Relaxed structures: F-43m InP(110) on Amm2 BaTiO3(100)

2 cells of InP(110) on 3 of BaTiO3(100), with [1-10] along [011]; the film is strained by +2.3% and −3.6% in the plane and −0.1% along its normal. The learned potential PET-MAD placed the film on the substrate, for up to three pairs of terminations. DFT then relaxed up to 6 Å on each side of the interface, with the rest of the substrate held and the rest of the film rigid, and the same atoms of each slab alone.

The interface (15 Ba, 22 In, 45 O, 22 P and 15 Ti atoms), relaxed in r2SCAN+rVV10:
119
Lattice="4.0134 0 0 0.0317 12.0401 0 0 0 56" pbc="T T F"
O 2.067 2.065 7.375
Ba 0.015 4.011 7.423
O 2.078 6.078 7.375
Ba 0.026 8.024 7.423
O 2.089 10.091 7.375
Ba 0.036 12.038 7.423
O 2.048 0.068 9.282
O 0.071 2.046 9.282
Ti 1.984 1.973 9.268
O 2.058 4.082 9.282
Ti 1.995 5.987 9.268
O 0.082 6.06 9.282
O 2.069 8.095 9.282
Ti 2.005 10 9.268
O 0.092 10.073 9.282
Ba 0.006 0.003 11.319
O 2.067 2.062 11.31
Ba 0.017 4.017 11.319
O 2.077 6.075 11.31
Ba 0.027 8.03 11.319
O 2.088 10.089 11.31
O 2.055 0.081 13.28
Ti 1.97 1.965 13.28
O 0.087 2.055 13.28
O 2.066 4.095 13.28
Ti 1.981 5.979 13.28
O 0.097 6.069 13.28
O 2.077 8.108 13.28
Ti 1.992 9.992 13.28
O 0.108 10.082 13.28
Ba 0.005 0.005 15.266
O 2.067 2.062 15.266
Ba 0.016 4.019 15.266
O 2.078 6.075 15.266
Ba 0.026 8.032 15.266
O 2.088 10.088 15.266
O 2.055 0.081 17.252
Ti 1.97 1.965 17.252
O 0.087 2.055 17.252
O 2.066 4.095 17.252
Ti 1.981 5.979 17.252
O 0.097 6.069 17.252
O 2.077 8.108 17.252
Ti 1.992 9.992 17.252
O 0.108 10.082 17.252
Ba 0.005 0.005 19.238
O 2.067 2.062 19.238
Ba 0.016 4.019 19.238
O 2.078 6.075 19.238
Ba 0.026 8.032 19.238
O 2.088 10.088 19.238
O 2.062 0.071 21.22
Ti 1.966 1.92 21.247
O 0.098 2.048 21.223
O 2.071 4.131 21.226
Ti 1.966 5.979 21.166
O 0.106 6.078 21.23
O 2.083 8.112 21.214
Ti 1.978 10.001 21.23
O 0.122 10.078 21.228
O 2.078 2.033 23.201
Ba 0.03 3.961 23.215
O 2.063 6.134 23.225
Ba 0.022 8.074 23.208
O 2.109 10.098 23.2
Ba 4.012 0 23.342
O 2.073 4.208 24.981
Ti 2.038 5.986 25.044
O 2.062 8.045 25.099
Ti 1.932 1.949 25.208
O 0.129 2.107 25.182
Ti 1.942 9.861 25.17
O 0.151 10.042 25.162
O 2.065 0.152 25.33
O 0.074 5.986 25.565
P 2.097 3.335 27.535
In 0.088 4.841 27.5
P 2.19 9.845 27.71
In 0.184 11.219 28.061
P 0.115 6.577 29.483
In 2.124 8.13 29.594
In 2.11 2.32 29.815
P 0.104 0.812 29.915
In 0.116 5.298 31.724
P 2.131 9.611 31.724
In 0.126 11.166 31.827
P 2.122 3.777 31.858
P 0.103 0.668 33.861
In 2.112 2.209 33.861
P 0.119 6.688 33.861
In 2.128 8.229 33.861
P 2.118 3.678 35.941
In 0.113 5.219 35.94
P 2.133 9.698 35.941
In 0.129 11.239 35.94
P 0.103 0.668 38.02
In 2.112 2.209 38.02
P 0.119 6.688 38.02
In 2.128 8.229 38.02
P 2.118 3.678 40.1
In 0.113 5.219 40.1
P 2.133 9.698 40.1
In 0.129 11.239 40.1
P 0.103 0.668 42.179
In 2.112 2.209 42.179
P 0.119 6.688 42.179
In 2.128 8.229 42.179
In 0.108 5.195 44.218
In 0.124 11.215 44.218
P 2.113 3.646 44.284
P 2.129 9.666 44.284
P 0.092 0.66 46.308
P 0.108 6.68 46.308
In 2.1 2.195 46.42
In 2.116 8.215 46.42
In 0.105 4.795 47.951
In 0.121 10.816 47.951
P 2.109 3.507 48.635
P 2.125 9.527 48.635

The strained slab of F-43m InP(110) alone (22 In and 22 P atoms), relaxed in r2SCAN+rVV10:
44
Lattice="4.0134 0 0 0.0317 12.0401 0 0 0 34.56" pbc="T T F"
P 2.116 3.48 6.649
P 2.131 9.5 6.65
In 0.109 4.775 7.342
In 0.125 10.795 7.342
In 2.111 2.191 8.864
In 2.127 8.211 8.864
P 0.103 0.649 8.989
P 0.119 6.669 8.989
P 2.117 3.628 11.015
P 2.133 9.648 11.015
In 0.112 5.178 11.074
In 0.127 11.198 11.074
P 0.102 0.649 13.123
In 2.111 2.19 13.122
P 0.118 6.67 13.123
In 2.127 8.21 13.122
P 2.116 3.659 15.202
In 0.112 5.2 15.202
P 2.132 9.68 15.202
In 0.128 11.22 15.202
P 0.102 0.649 17.282
In 2.111 2.19 17.282
P 0.118 6.67 17.282
In 2.127 8.21 17.282
P 2.116 3.659 19.362
In 0.112 5.2 19.361
P 2.132 9.68 19.362
In 0.128 11.22 19.361
P 0.102 0.649 21.441
In 2.111 2.19 21.441
P 0.118 6.67 21.441
In 2.127 8.21 21.441
P 2.112 3.627 23.545
In 0.107 5.176 23.48
P 2.128 9.647 23.545
In 0.123 11.196 23.48
P 0.091 0.641 25.57
P 0.107 6.661 25.57
In 2.099 2.176 25.681
In 2.115 8.197 25.681
In 0.104 4.777 27.213
In 0.119 10.797 27.213
P 2.108 3.488 27.897
P 2.124 9.508 27.897

The interface (15 Ba, 22 In, 45 O, 22 P and 15 Ti atoms), relaxed in r2SCAN+rVV10:
119
Lattice="4.0134 0 0 0.0317 12.0401 0 0 0 56" pbc="T T F"
O 2.101 0.146 6.899
O 0.157 2.097 6.898
O 2.112 4.159 6.899
O 0.167 6.111 6.898
O 2.122 8.173 6.899
O 0.178 10.124 6.898
Ti 1.956 1.95 7.019
Ti 1.967 5.963 7.019
Ti 1.977 9.977 7.019
Ba 0.008 0.006 8.816
Ba 0.019 4.019 8.816
Ba 0.029 8.033 8.816
O 2.075 2.068 8.898
O 2.085 6.081 8.898
O 2.096 10.095 8.898
O 2.066 0.1 10.885
Ti 1.951 1.947 10.901
O 0.108 2.064 10.884
O 2.077 4.114 10.885
Ti 1.962 5.961 10.901
O 0.118 6.078 10.884
O 2.088 8.127 10.885
Ti 1.972 9.974 10.901
O 0.129 10.091 10.884
Ba 0.005 0.005 12.865
O 2.067 2.062 12.865
Ba 0.016 4.019 12.865
O 2.078 6.075 12.865
Ba 0.026 8.032 12.865
O 2.088 10.088 12.865
O 2.055 0.081 14.851
Ti 1.97 1.965 14.851
O 0.087 2.055 14.851
O 2.066 4.095 14.851
Ti 1.981 5.979 14.851
O 0.097 6.069 14.851
O 2.077 8.108 14.851
Ti 1.992 9.992 14.851
O 0.108 10.082 14.851
Ba 0.005 0.005 16.837
O 2.067 2.062 16.837
Ba 0.016 4.019 16.837
O 2.078 6.075 16.837
Ba 0.026 8.032 16.837
O 2.088 10.088 16.837
O 2.055 0.081 18.823
Ti 1.97 1.965 18.823
O 0.087 2.055 18.823
O 2.066 4.095 18.823
Ti 1.981 5.979 18.823
O 0.097 6.069 18.823
O 2.077 8.108 18.823
Ti 1.992 9.992 18.823
O 0.108 10.082 18.823
O 2.068 2.102 20.772
Ba 0.022 3.951 20.824
Ba 0.028 8.132 20.825
O 2.089 10.046 20.771
Ba 0.046 12.029 20.807
O 2.063 6.087 20.866
Ti 1.986 6.064 22.695
O 2.059 0.048 22.788
O 0.075 2.044 22.784
O 0.105 10.059 22.831
Ti 2.014 1.919 22.871
O 2.082 4.202 22.911
O 2.099 8.036 22.929
Ti 2.013 9.995 22.929
O 0.106 6.116 22.961
O 2.07 2.006 24.687
Ba 0.048 4.01 24.745
O 2.092 10.142 24.722
Ba 0.019 0.002 24.8
Ba 0.035 8.027 25.01
O 2.061 6.239 25.583
In 2.058 5.591 27.615
P 0.069 10.295 27.731
P 0.052 4.081 27.817
In 2.076 11.559 28.481
P 2.066 7.259 29.714
In 0.061 8.787 29.864
In 0.045 2.932 29.998
P 2.051 1.377 30.104
In 2.06 5.928 31.934
P 0.067 10.276 31.977
P 0.052 4.383 32.067
In 2.074 11.82 32.091
P 2.049 1.312 34.098
In 0.045 2.853 34.098
P 2.065 7.332 34.098
In 0.061 8.873 34.098
P 0.05 4.322 36.178
In 2.059 5.863 36.177
P 0.066 10.342 36.178
In 2.075 11.883 36.177
P 2.049 1.312 38.257
In 0.045 2.853 38.257
P 2.065 7.332 38.257
In 0.061 8.873 38.257
P 0.05 4.322 40.337
In 2.059 5.863 40.337
P 0.066 10.342 40.337
In 2.075 11.883 40.337
P 2.049 1.312 42.416
In 0.045 2.853 42.416
P 2.065 7.332 42.416
In 0.061 8.873 42.416
P 0.046 4.29 44.52
In 2.054 5.839 44.455
P 0.062 10.31 44.52
In 2.07 11.859 44.455
P 2.039 1.304 46.545
P 2.054 7.324 46.545
In 0.033 2.84 46.657
In 0.049 8.859 46.657
In 2.051 5.44 48.188
In 2.067 11.46 48.188
P 0.042 4.151 48.872
P 0.058 10.171 48.872
